Relaxed structures from a DFT study of interstitial H in amorphous In-Ga-Zn oxide (In:Ga:Zn = 2:1:1)

They can include metastable forms and reference structures, such as a clean host or a free molecule. Learned potentials proposed many of the starting structures, and made any amorphous part.

A periodic cell (Ga18HIn36O99Zn18, charge -1), relaxed in r2SCAN:
172
Lattice="13.1053 0 0 0 13.1053 0 0 0 13.1053" pbc="T T T"
O 4.951 11.263 0.075
O 2.131 2.105 0.251
O 10.473 6.786 0.264
O 8.972 4.372 0.377
In 11.097 4.629 0.401
O 2.397 5.558 0.375
In 2.815 10.994 0.4
Zn 11.786 11.504 0.465
O 6.438 0.53 0.552
O 12.347 1.183 0.591
In 8.25 6.425 0.565
Ga 1 0.66 0.694
In 4.501 5.502 0.745
In 8.493 13.03 0.713
O 7.531 8.433 0.994
In 5.721 2.397 1.169
O 1.808 9.336 1.215
In 1.026 6.941 1.312
Ga 8.45 10.037 1.255
O 12.652 5.451 1.544
O 6.411 5.874 1.589
O 4.739 8.504 1.57
O 10.33 12.445 1.559
In 5.427 12.174 1.989
In 10.896 1.361 2.11
O 8.797 1.591 2.115
O 12.669 11.271 2.147
O 7.342 11.232 2.21
O 4.332 1.251 2.265
In 2.6 2.586 2.278
O 10.829 3.513 2.342
O 12.612 8.144 2.346
Ga 0.408 9.718 2.358
O 3.546 11.221 2.407
O 1.52 0.377 2.461
In 8.745 3.946 2.539
In 10.602 7.749 2.469
O 9.788 9.664 2.468
O 3.978 4.225 2.57
O 6.784 3.188 2.719
O 9.148 6.184 2.683
In 6.305 7.691 2.665
O 0.606 2.912 2.89
O 2.256 7.188 2.935
In 3.245 9.03 2.958
In 12.506 4.454 3.338
In 10.915 11.37 3.318
Zn 3.131 5.677 3.577
O 6.227 0.064 3.679
Zn 7.544 1.453 3.653
Zn 2.222 12.017 3.681
O 11.548 0.549 3.936
O 1.471 9.951 3.939
O 4.934 6.383 4.007
Zn 7.605 11.635 4.109
Ga 4.568 1.099 4.167
In 0.444 1.196 4.16
In 5.746 4.367 4.182
O 2.763 2.054 4.389
O 4.723 9.232 4.407
O 7.114 7.84 4.533
O 7.959 4.549 4.672
O 10.394 7.852 4.686
O 9.422 11.729 4.7
In 8.68 6.553 4.889
O 3.82 12.643 4.852
O 1.997 5.027 5.048
O 11.967 10.452 5.048
O 8.745 1.716 5.079
O 5.472 2.414 5.085
O 11.685 5.075 5.069
Zn 10.052 0.383 5.323
Ga 0.364 9.377 5.34
O 1.083 12.644 5.306
Ga 5.158 7.68 5.353
Zn 4.744 10.911 5.402
Ga 2.1 3.263 5.618
O 0.414 7.518 5.61
O 0.332 2.666 5.731
Zn 10.345 9.585 5.708
O 6.625 11.096 5.667
H 5.348 4.786 6.008
Ga 1.898 6.458 6.223
O 3.229 7.694 6.153
In 11.589 6.847 6.285
In 8.2 3.195 6.385
In 12.052 3.81 6.71
In 2.808 12.856 6.726
O 9.579 6.295 6.829
O 3.565 10.925 6.93
In 12.837 12.093 6.883
O 10.984 0.087 7.034
Zn 4.936 2.469 6.982
O 5.855 7.299 6.962
O 0.77 10.181 6.98
O 2.975 2.856 7.128
Ga 7.541 10.691 7.125
O 10.131 3.228 7.227
O 9.332 10.25 7.203
O 11.283 8.611 7.371
In 2.602 9.193 7.486
O 6.875 2.039 7.619
Zn 5.742 5.511 7.604
O 1.123 0.316 7.893
O 4.458 0.572 7.86
O 7.526 4.63 7.905
O 2.153 5.398 7.896
O 12.372 5.543 7.931
Zn 6.353 0.231 7.966
Zn 10.685 1.713 8.203
O 7.817 12.209 8.207
O 1.045 7.899 8.322
Ga 8.948 5.654 8.428
O 4.955 3.924 8.518
Zn 5.467 8.411 8.459
O 6.921 9.632 8.469
O 12.426 2.743 8.65
In 10.006 11.988 8.567
Ga 3.097 3.907 8.722
In 9.65 8.73 8.759
In 12.682 9.299 8.816
O 12.091 11.367 8.812
Ga 0.849 6.211 8.936
Ga 0.758 1.643 9.104
Zn 6.683 3.254 9.17
O 8.328 7.247 9.212
O 3.809 9.114 9.157
Zn 3.498 0.523 9.576
O 5.542 6.671 9.579
O 10.019 0.767 9.716
O 2.352 2.396 9.704
In 11.715 4.329 9.923
O 9.764 4.86 9.869
O 9.342 10.507 9.982
O 2.477 11.99 9.973
O 11.277 8.21 10.065
Ga 3.654 10.604 10.187
In 7.238 10.82 10.184
O 5.239 11.479 10.307
O 0.286 5.364 10.458
O 0.119 0.892 10.638
O 3.288 4.646 10.601
O 2.402 7.08 10.56
Ga 7.048 7.242 10.567
O 0.682 9.811 10.588
O 7.695 2.79 10.685
Ga 4.104 6.359 10.681
In 0.44 11.913 10.744
Ga 8.542 1.178 10.808
O 7.404 12.87 10.879
O 4.385 1.202 11.142
O 6.692 8.96 11.209
Ga 1.747 8.569 11.408
Zn 8.596 4.315 11.455
In 3.267 2.82 11.746
O 7.675 6.023 11.723
Zn 10.072 10.843 11.728
O 11.622 12.125 11.743
In 11.471 1.206 11.756
O 11.434 3.426 11.811
Zn 1.622 5.611 11.768
O 3.255 9.64 11.848
In 5.58 12.853 11.87
In 11.592 8.042 12.083
O 4.811 6.91 12.28
O 9.47 1.158 12.4
O 0.513 7.586 12.445
In 5.332 8.952 12.77
O 8.452 11.11 12.838
O 1.341 12.236 12.798
O 4.834 3.616 12.932
O 11.026 9.742 12.993

A periodic cell (Ga18HIn36O99Zn18, charge -1), relaxed in HSE06:
172
Lattice="13.1053 0 0 0 13.1053 0 0 0 13.1053" pbc="T T T"
O 4.921 11.292 0.069
O 2.132 2.119 0.264
O 10.495 6.774 0.251
O 8.985 4.381 0.363
In 11.102 4.638 0.393
O 2.407 5.557 0.357
In 2.809 11.01 0.411
Zn 11.758 11.49 0.484
O 6.461 0.505 0.578
O 12.352 1.202 0.611
In 8.263 6.418 0.556
Ga 1.004 0.677 0.716
In 4.505 5.468 0.743
In 8.54 13.097 0.66
O 7.607 8.391 1.023
In 5.71 2.358 1.18
O 1.812 9.358 1.217
In 1.031 6.92 1.297
Ga 8.434 10.031 1.312
O 12.675 5.423 1.526
O 6.407 5.885 1.574
O 4.782 8.57 1.568
O 10.326 12.472 1.583
In 5.449 12.103 1.99
In 10.912 1.369 2.135
O 8.816 1.611 2.097
O 12.651 11.24 2.157
O 4.307 1.261 2.26
In 2.596 2.598 2.294
O 10.828 3.517 2.327
O 12.611 8.122 2.321
O 7.219 11.023 2.325
Ga 0.406 9.696 2.36
O 3.544 11.222 2.407
O 1.5 0.379 2.48
In 8.748 3.943 2.508
In 10.602 7.754 2.477
O 9.819 9.668 2.474
O 3.968 4.229 2.564
In 6.32 7.7 2.639
O 6.79 3.195 2.686
O 9.181 6.17 2.676
O 0.614 2.921 2.924
O 2.283 7.197 2.887
In 3.253 9.038 2.939
In 12.491 4.45 3.315
In 10.912 11.363 3.326
O 6.231 0.059 3.635
Zn 7.546 1.456 3.638
Zn 3.133 5.69 3.58
Zn 2.216 12.017 3.683
O 11.563 0.576 3.945
O 1.464 9.932 3.937
O 4.94 6.369 4.001
Ga 4.567 1.082 4.142
Zn 7.583 11.606 4.143
In 0.454 1.204 4.184
In 5.755 4.359 4.153
O 2.75 2.05 4.396
O 4.704 9.218 4.415
O 7.111 7.807 4.513
O 7.97 4.536 4.644
O 10.383 7.833 4.687
O 9.413 11.743 4.68
O 3.818 12.643 4.848
In 8.681 6.534 4.864
O 5.455 2.411 5.043
O 11.95 10.412 5.027
O 8.729 1.701 5.079
O 2.018 5.032 5.054
O 11.731 5.074 5.06
Zn 10.058 0.385 5.316
Ga 5.165 7.667 5.335
Ga 0.358 9.376 5.339
O 1.073 12.647 5.325
Zn 4.725 10.894 5.413
Ga 2.1 3.269 5.617
O 0.408 7.52 5.641
Zn 10.353 9.561 5.737
O 6.596 11.149 5.729
O 0.341 2.665 5.757
H 5.384 4.755 5.977
Ga 1.899 6.454 6.225
O 3.212 7.697 6.173
In 11.578 6.84 6.275
In 8.222 3.203 6.362
In 12.054 3.812 6.701
In 2.807 12.856 6.714
O 9.58 6.255 6.796
Zn 4.93 2.498 6.948
O 3.515 10.923 6.914
In 12.854 12.102 6.919
O 10.991 0.06 7.028
O 5.826 7.302 6.958
O 0.744 10.176 6.982
O 2.983 2.889 7.127
O 10.15 3.196 7.186
O 9.317 10.241 7.22
Ga 7.53 10.681 7.154
O 11.261 8.582 7.397
In 2.574 9.191 7.488
O 6.867 2.055 7.569
Zn 5.766 5.511 7.585
O 4.446 0.572 7.835
Zn 6.355 0.24 7.861
O 1.137 0.324 7.898
O 7.548 4.629 7.888
O 2.134 5.404 7.901
O 12.36 5.539 7.911
Zn 10.712 1.695 8.183
O 7.792 12.203 8.232
Ga 8.961 5.662 8.415
O 1.031 7.917 8.371
O 4.955 3.949 8.514
Zn 5.437 8.404 8.462
O 6.897 9.625 8.486
In 9.996 11.98 8.562
O 12.43 2.748 8.658
Ga 3.101 3.919 8.725
In 9.658 8.746 8.796
In 12.669 9.307 8.829
O 12.067 11.354 8.806
Ga 0.809 6.21 8.907
Ga 0.765 1.647 9.11
Zn 6.688 3.252 9.133
O 3.788 9.154 9.144
O 8.347 7.254 9.209
Zn 3.515 0.531 9.571
O 5.548 6.699 9.607
O 9.988 0.747 9.667
O 2.352 2.407 9.708
O 9.783 4.856 9.845
In 11.722 4.317 9.932
O 9.314 10.521 9.995
O 2.473 12.013 10
O 11.273 8.251 10.095
Ga 3.645 10.627 10.19
In 7.212 10.835 10.169
O 5.233 11.493 10.325
O 0.267 5.39 10.445
O 0.104 0.885 10.628
O 7.702 2.782 10.649
O 3.296 4.641 10.614
O 2.432 7.095 10.582
Ga 7.064 7.264 10.57
O 0.69 9.834 10.59
Ga 4.116 6.351 10.7
Ga 8.544 1.17 10.77
In 0.447 11.921 10.788
O 7.429 12.848 10.948
O 4.387 1.199 11.156
O 6.689 8.975 11.234
Zn 8.588 4.317 11.432
Ga 1.747 8.579 11.398
Zn 1.63 5.624 11.743
O 7.699 6.04 11.713
Zn 10.046 10.852 11.746
In 11.499 1.218 11.783
In 3.276 2.813 11.757
O 11.461 3.434 11.817
O 11.62 12.142 11.764
O 3.254 9.653 11.851
In 5.585 12.861 11.886
In 11.601 8.046 12.1
O 4.811 6.896 12.303
O 9.492 1.196 12.352
O 0.519 7.605 12.447
In 5.276 8.945 12.739
O 1.349 12.258 12.818
O 4.843 3.586 12.948
O 8.469 11.143 12.936
O 11.021 9.743 12.976

A periodic cell (Ga18HIn36O99Zn18, charge -1), relaxed in r2SCAN:
172
Lattice="13.1053 0 0 0 13.1053 0 0 0 13.1053" pbc="T T T"
O 4.982 11.162 0.15
O 2.206 2.101 0.188
In 11.033 4.348 0.259
O 2.261 5.514 0.281
Zn 11.734 11.487 0.349
O 12.406 1.077 0.443
In 2.888 10.844 0.428
In 8.476 12.84 0.373
O 6.386 0.363 0.635
Ga 1.078 0.647 0.621
O 8.905 4.336 0.616
O 9.825 7.58 0.578
Ga 9.075 9.487 0.701
In 4.372 5.528 0.858
In 7.994 6.362 0.982
O 7.396 8.442 1.087
In 5.816 2.306 1.153
In 0.959 6.933 1.233
O 1.753 9.26 1.211
O 12.367 5.555 1.389
O 10.26 12.296 1.357
O 4.712 8.559 1.714
In 10.834 1.214 1.842
O 8.753 1.339 1.846
O 6.188 5.773 1.935
O 12.565 11.239 2.061
In 5.348 12.164 2.126
In 2.605 2.582 2.238
O 10.885 3.344 2.223
O 4.356 1.288 2.28
O 12.57 8.127 2.292
Ga 0.343 9.723 2.31
O 1.531 0.423 2.406
O 3.847 4.273 2.544
O 9.72 9.653 2.459
O 3.47 11.184 2.453
O 6.939 3.106 2.648
In 10.572 7.716 2.62
O 0.628 2.996 2.804
O 2.321 7.048 2.794
In 8.921 3.84 2.864
O 9.187 6.048 2.876
O 6.7 10.802 2.922
In 6.401 8.773 2.965
In 3.134 8.955 3.018
In 12.457 4.488 3.2
In 10.755 11.376 3.241
Zn 7.712 1.324 3.456
O 11.548 0.529 3.706
Zn 2.205 12.072 3.656
O 6.245 0.211 3.78
In 5.807 4.507 3.76
Zn 2.987 5.596 3.777
O 1.402 9.984 3.885
In 0.389 1.236 4.036
Ga 4.583 1.244 4.191
O 2.726 2.078 4.37
Zn 7.454 11.766 4.399
O 4.645 9.124 4.518
O 9.293 12.107 4.55
O 9.02 2.198 4.607
O 6.884 7.718 4.636
O 10.248 7.917 4.729
O 7.761 4.649 4.768
O 4.634 5.858 4.755
O 3.851 12.707 4.8
O 11.53 5.053 4.906
O 5.379 2.709 5.005
In 8.556 6.586 4.961
O 11.845 10.534 5.001
Zn 10.147 0.675 5.12
O 1.675 5.014 5.086
O 1.051 12.691 5.231
Ga 0.283 9.492 5.285
O 0.258 7.665 5.434
Zn 4.686 10.906 5.38
Ga 4.946 7.495 5.499
Ga 2.017 3.263 5.597
O 0.27 2.573 5.685
Zn 10.352 9.589 5.784
O 2.984 7.657 6.124
O 6.429 11.457 6.089
In 11.546 6.867 6.158
In 8.243 3.263 6.278
Ga 1.551 6.444 6.305
In 12.115 3.89 6.619
In 2.781 12.904 6.648
O 9.596 6.253 6.813
In 12.798 12.197 6.818
O 10.957 0.255 6.871
Zn 4.909 2.556 6.872
O 0.707 10.238 6.937
O 3.466 10.948 6.863
O 2.934 2.927 7.103
O 10.165 3.281 7.137
O 5.75 7.258 7.112
O 9.209 10.309 7.101
O 13.001 5.707 7.322
Zn 6.354 0.161 7.435
O 6.964 2.016 7.387
O 11.153 8.549 7.422
Ga 7.44 10.733 7.413
In 2.574 9.204 7.464
O 4.481 0.645 7.683
O 1.144 0.325 7.881
O 7.696 4.606 8.035
O 2.454 5.519 8.03
Zn 5.933 5.595 7.972
Zn 10.822 1.807 8.155
O 1.026 7.955 8.312
O 7.789 12.342 8.298
O 5.07 3.891 8.43
In 9.91 12.102 8.354
Ga 9.299 5.461 8.463
O 12.492 2.863 8.577
Zn 5.578 8.417 8.622
O 11.904 11.386 8.596
Ga 3.195 3.95 8.709
In 9.483 8.764 8.748
In 12.637 9.373 8.697
O 7.182 9.474 8.707
Ga 0.834 1.766 9.008
Zn 6.804 3.1 9.039
Ga 1.107 6.276 9.007
O 3.879 9.13 9.093
O 8.597 7.006 9.442
Zn 3.668 0.64 9.46
O 10.076 0.814 9.629
O 2.485 2.402 9.659
O 5.623 6.624 9.758
O 9.378 10.643 9.879
In 11.409 4.54 9.953
O 2.788 12.052 9.953
O 11.205 8.667 10.211
Ga 3.813 10.55 10.224
O 0.22 5.344 10.299
O 0.77 9.925 10.389
O 5.473 11.279 10.443
O 0.293 0.92 10.54
O 3.37 4.647 10.638
O 2.364 7.067 10.567
O 7.742 2.759 10.669
Ga 7.203 7.062 10.693
In 7.486 10.698 10.714
Ga 8.646 1.148 10.776
Ga 4.098 6.376 10.809
In 0.83 12.011 10.757
Zn 10.918 10.549 10.989
O 4.574 1.238 11.07
O 7.552 12.864 11.243
Ga 1.656 8.613 11.331
O 6.834 8.748 11.339
In 11.599 1.125 11.558
O 11.453 3.267 11.634
O 11.951 12.036 11.614
In 3.404 2.816 11.735
Zn 1.488 5.513 11.694
H 9.776 6.016 11.716
O 10.748 5.891 11.756
O 3.192 9.614 11.796
In 5.532 12.77 11.909
O 7.752 5.9 11.966
Zn 8 3.995 12.051
In 11.405 7.895 12.2
O 9.643 1.126 12.334
O 4.774 6.913 12.422
O 0.385 7.676 12.378
O 10.793 9.811 12.826
O 1.58 12.247 12.775
O 8.147 10.821 12.869
O 4.961 3.634 12.969
In 5.56 8.886 12.982

A periodic cell (Ga18HIn36O99Zn18, charge -1), relaxed in HSE06:
172
Lattice="13.1053 0 0 0 13.1053 0 0 0 13.1053" pbc="T T T"
O 2.2 2.116 0.204
O 4.974 11.163 0.158
In 11.036 4.355 0.253
O 2.275 5.54 0.278
In 2.89 10.841 0.436
Zn 11.707 11.472 0.356
In 8.485 12.851 0.373
O 12.408 1.088 0.452
O 6.388 0.356 0.644
Ga 1.078 0.657 0.641
O 8.916 4.346 0.596
O 9.824 7.587 0.582
Ga 9.066 9.489 0.703
In 4.386 5.492 0.837
In 8.001 6.36 0.974
O 7.396 8.432 1.102
In 5.797 2.283 1.166
In 0.957 6.927 1.226
O 1.755 9.273 1.22
O 12.393 5.52 1.374
O 10.254 12.306 1.369
O 4.718 8.574 1.722
O 8.769 1.35 1.829
In 10.842 1.211 1.854
O 6.197 5.747 1.904
O 12.542 11.206 2.062
In 5.354 12.14 2.125
O 10.873 3.345 2.207
O 4.337 1.291 2.279
In 2.596 2.588 2.253
O 12.557 8.112 2.274
Ga 0.336 9.704 2.315
O 1.515 0.429 2.423
O 3.843 4.272 2.53
O 9.718 9.654 2.453
O 3.473 11.188 2.454
O 6.936 3.104 2.627
In 10.561 7.729 2.618
O 0.631 2.999 2.835
In 8.911 3.833 2.828
O 2.289 7.068 2.802
O 9.195 6.038 2.862
O 6.679 10.783 2.945
In 6.393 8.764 2.976
In 3.129 8.956 3.011
In 12.437 4.472 3.179
In 10.748 11.366 3.239
Zn 7.72 1.325 3.441
O 11.564 0.55 3.706
In 5.809 4.5 3.746
Zn 2.206 12.079 3.659
O 6.244 0.209 3.752
Zn 2.99 5.61 3.756
O 1.394 9.976 3.883
In 0.397 1.243 4.061
Ga 4.579 1.24 4.18
O 2.722 2.078 4.373
Zn 7.446 11.763 4.404
O 4.628 9.104 4.519
O 9.288 12.124 4.516
O 9.019 2.197 4.599
O 6.899 7.715 4.629
O 7.762 4.643 4.749
O 4.651 5.874 4.712
O 10.244 7.896 4.72
O 3.853 12.713 4.808
O 11.582 5.049 4.904
In 8.557 6.573 4.938
O 5.362 2.711 4.984
O 11.824 10.495 4.972
Zn 10.159 0.672 5.112
O 1.717 5.014 5.097
Ga 0.273 9.498 5.284
O 1.045 12.696 5.252
Zn 4.682 10.892 5.389
Ga 4.934 7.488 5.502
O 0.254 7.673 5.457
Ga 2.03 3.264 5.603
O 0.286 2.581 5.703
Zn 10.355 9.563 5.8
In 11.547 6.86 6.147
O 6.428 11.444 6.095
O 2.978 7.648 6.155
In 8.27 3.276 6.261
Ga 1.548 6.438 6.295
In 12.127 3.892 6.621
In 2.789 12.897 6.647
O 9.608 6.218 6.775
O 3.429 10.936 6.839
O 10.974 0.24 6.869
Zn 4.915 2.569 6.864
O 0.686 10.234 6.939
In 12.819 12.208 6.854
O 2.952 2.94 7.107
O 10.185 3.265 7.112
O 5.735 7.261 7.111
O 9.204 10.297 7.11
O 13.007 5.71 7.315
Zn 6.363 0.18 7.41
O 6.968 2.04 7.35
O 11.139 8.523 7.435
Ga 7.444 10.743 7.425
In 2.553 9.2 7.471
O 4.481 0.637 7.685
O 1.165 0.333 7.883
O 7.712 4.616 8.024
Zn 5.947 5.606 7.987
Zn 10.839 1.8 8.148
O 2.443 5.509 8.052
In 9.909 12.106 8.346
O 7.806 12.365 8.263
O 5.076 3.902 8.44
Ga 9.308 5.481 8.447
O 1.018 7.969 8.353
O 12.502 2.861 8.58
Zn 5.568 8.427 8.615
O 11.881 11.368 8.58
Ga 3.203 3.95 8.716
In 12.623 9.372 8.698
O 7.166 9.498 8.721
In 9.484 8.789 8.763
Ga 0.838 1.764 9.018
Zn 6.827 3.107 9.015
Ga 1.088 6.272 8.994
O 3.873 9.161 9.079
O 8.593 7.028 9.415
Zn 3.668 0.634 9.466
O 10.068 0.808 9.609
O 2.484 2.409 9.668
O 5.625 6.642 9.771
O 9.361 10.658 9.883
In 11.411 4.547 9.962
O 2.78 12.049 9.967
O 11.194 8.682 10.214
Ga 3.81 10.554 10.238
O 0.212 5.356 10.3
O 0.744 9.938 10.399
O 0.282 0.904 10.535
O 5.472 11.269 10.475
O 2.373 7.076 10.581
O 7.755 2.75 10.654
O 3.376 4.643 10.665
Ga 7.214 7.076 10.687
In 7.482 10.696 10.739
Ga 8.65 1.135 10.763
Ga 4.101 6.38 10.819
In 0.845 12.01 10.801
Zn 10.919 10.567 10.981
O 4.548 1.209 11.101
O 7.543 12.865 11.242
Ga 1.64 8.62 11.324
O 6.845 8.75 11.364
In 11.61 1.127 11.575
O 11.442 3.27 11.636
O 11.962 12.04 11.628
In 3.405 2.801 11.745
Zn 1.516 5.514 11.677
H 9.783 6.023 11.73
O 10.752 5.907 11.764
O 3.163 9.629 11.796
In 5.539 12.762 11.924
Zn 8.016 4.01 12.021
O 7.776 5.915 11.951
In 11.399 7.909 12.198
O 9.652 1.097 12.31
O 4.787 6.904 12.431
O 0.371 7.701 12.389
O 10.765 9.81 12.81
O 1.597 12.261 12.8
O 8.14 10.835 12.887
O 4.96 3.6 12.974
In 5.576 8.862 13.002

A periodic cell (Ga18In36O99Zn18), relaxed in r2SCAN:
171
Lattice="13.1053 0 0 0 13.1053 0 0 0 13.1053" pbc="T T T"
O 5.019 11.193 0.151
O 2.197 2.123 0.253
In 11.034 4.481 0.271
O 2.198 5.523 0.326
Zn 11.665 11.443 0.348
In 8.471 12.866 0.344
In 2.942 10.861 0.426
O 12.426 1.024 0.498
O 9.806 7.552 0.505
O 8.9 4.381 0.58
Ga 9.091 9.487 0.629
O 6.406 0.399 0.666
Ga 1.101 0.648 0.68
In 4.312 5.572 0.816
In 7.981 6.403 0.899
O 7.396 8.49 1.033
In 5.777 2.336 1.146
O 1.756 9.32 1.189
In 0.909 6.97 1.268
O 10.221 12.34 1.359
O 12.272 5.666 1.593
O 4.697 8.671 1.661
In 10.85 1.254 1.847
O 8.781 1.466 1.839
O 6.148 5.864 1.859
O 12.536 11.315 2.055
In 5.345 12.226 2.148
O 10.872 3.386 2.248
O 4.366 1.327 2.345
In 2.591 2.612 2.303
O 12.597 8.227 2.303
Ga 0.354 9.819 2.277
O 9.741 9.656 2.386
O 1.529 0.507 2.479
O 3.835 4.319 2.539
In 10.619 7.704 2.515
O 3.475 11.257 2.457
O 6.867 3.122 2.672
In 8.866 3.851 2.756
O 9.182 6.068 2.81
O 2.338 7.089 2.774
O 0.625 3.063 2.927
In 6.388 8.852 2.897
O 6.719 10.874 2.913
In 3.123 9 2.994
In 10.717 11.383 3.223
In 12.372 4.492 3.338
Zn 7.753 1.301 3.408
In 5.787 4.688 3.618
O 11.497 0.589 3.74
Zn 2.212 12.134 3.665
O 6.261 0.266 3.839
Zn 2.937 5.618 3.769
O 1.404 10.057 3.865
In 0.323 1.288 4.088
Ga 4.626 1.298 4.252
O 2.823 2.195 4.449
Zn 7.436 11.789 4.436
O 6.825 7.734 4.539
O 4.634 9.177 4.481
O 9.276 12.141 4.532
O 7.703 4.71 4.639
O 10.29 7.945 4.625
O 8.918 2.211 4.74
O 4.585 5.872 4.761
In 8.531 6.65 4.815
O 3.851 12.766 4.834
O 11.844 10.615 5.016
Zn 10.088 0.706 5.137
O 11.443 4.977 5.114
O 1.629 5.058 5.09
O 5.475 2.73 5.194
Ga 0.277 9.53 5.245
O 1.029 12.748 5.227
Zn 4.67 10.943 5.348
Ga 4.925 7.538 5.437
O 0.214 7.703 5.365
Ga 1.968 3.316 5.637
O 0.202 2.647 5.749
Zn 10.35 9.589 5.726
In 7.512 3.125 5.992
In 11.507 6.906 6.124
O 2.954 7.726 6.059
O 6.411 11.448 6.104
Ga 1.523 6.541 6.245
O 9.431 6.548 6.712
In 2.737 12.885 6.665
In 12.746 12.174 6.754
O 10.926 0.355 6.892
In 12.222 4.026 6.857
O 0.72 10.267 6.898
O 3.497 10.974 6.864
Zn 4.704 2.463 6.989
O 9.211 10.338 7.03
O 5.702 7.256 7.055
O 2.765 2.927 7.213
O 13.101 5.849 7.334
O 11.168 8.579 7.371
In 2.596 9.247 7.445
Ga 7.431 10.646 7.375
Zn 6.278 0.046 7.545
O 6.941 1.862 7.524
O 4.413 0.613 7.743
O 7.524 4.539 7.75
O 1.101 0.287 7.873
Zn 5.71 5.573 7.877
O 2.605 5.589 8.035
Ga 9.015 5.524 8.146
Zn 11.14 1.635 8.32
O 1.073 8.035 8.304
In 9.844 12.076 8.333
O 5.018 3.844 8.44
O 10.535 4.457 8.389
O 7.702 12.192 8.4
O 11.851 11.395 8.517
O 12.584 2.823 8.627
Zn 5.58 8.387 8.591
O 7.251 9.336 8.626
In 9.479 8.699 8.686
In 12.639 9.402 8.664
Ga 3.157 3.986 8.797
Ga 0.943 1.701 9.03
Zn 6.788 3.11 9.021
Ga 1.269 6.372 9.001
O 3.912 9.148 9.068
O 8.62 6.867 9.413
Zn 3.695 0.62 9.551
O 10.036 0.788 9.591
O 2.512 2.393 9.744
O 5.615 6.609 9.701
O 9.395 10.584 9.841
O 2.784 12.046 9.969
O 11.198 8.623 10.124
In 11.657 4.477 10.175
O 0.456 5.239 10.188
Ga 3.83 10.552 10.214
O 0.721 9.933 10.411
O 5.488 11.293 10.429
O 0.27 0.88 10.522
O 7.837 2.849 10.59
Ga 7.205 7.038 10.647
O 2.382 7.121 10.553
O 3.394 4.667 10.672
In 7.507 10.729 10.652
Ga 8.651 1.2 10.761
Ga 4.112 6.402 10.781
In 0.845 11.994 10.818
Zn 10.93 10.498 10.96
O 4.582 1.254 11.143
O 7.551 12.919 11.234
O 6.853 8.748 11.265
Ga 1.639 8.643 11.364
In 11.62 1.065 11.637
O 11.937 12.006 11.619
Zn 1.494 5.595 11.721
O 10.995 5.774 11.695
In 3.376 2.831 11.785
O 11.532 3.17 11.761
O 3.187 9.646 11.781
In 5.559 12.772 11.925
Zn 8.072 4.087 11.974
O 7.467 5.88 11.991
In 11.35 7.772 12.076
O 9.64 1.138 12.321
O 4.685 6.985 12.408
O 0.386 7.649 12.365
O 10.822 9.742 12.774
O 8.188 10.846 12.799
O 1.616 12.275 12.811
In 5.577 8.9 12.921
O 4.909 3.665 12.993
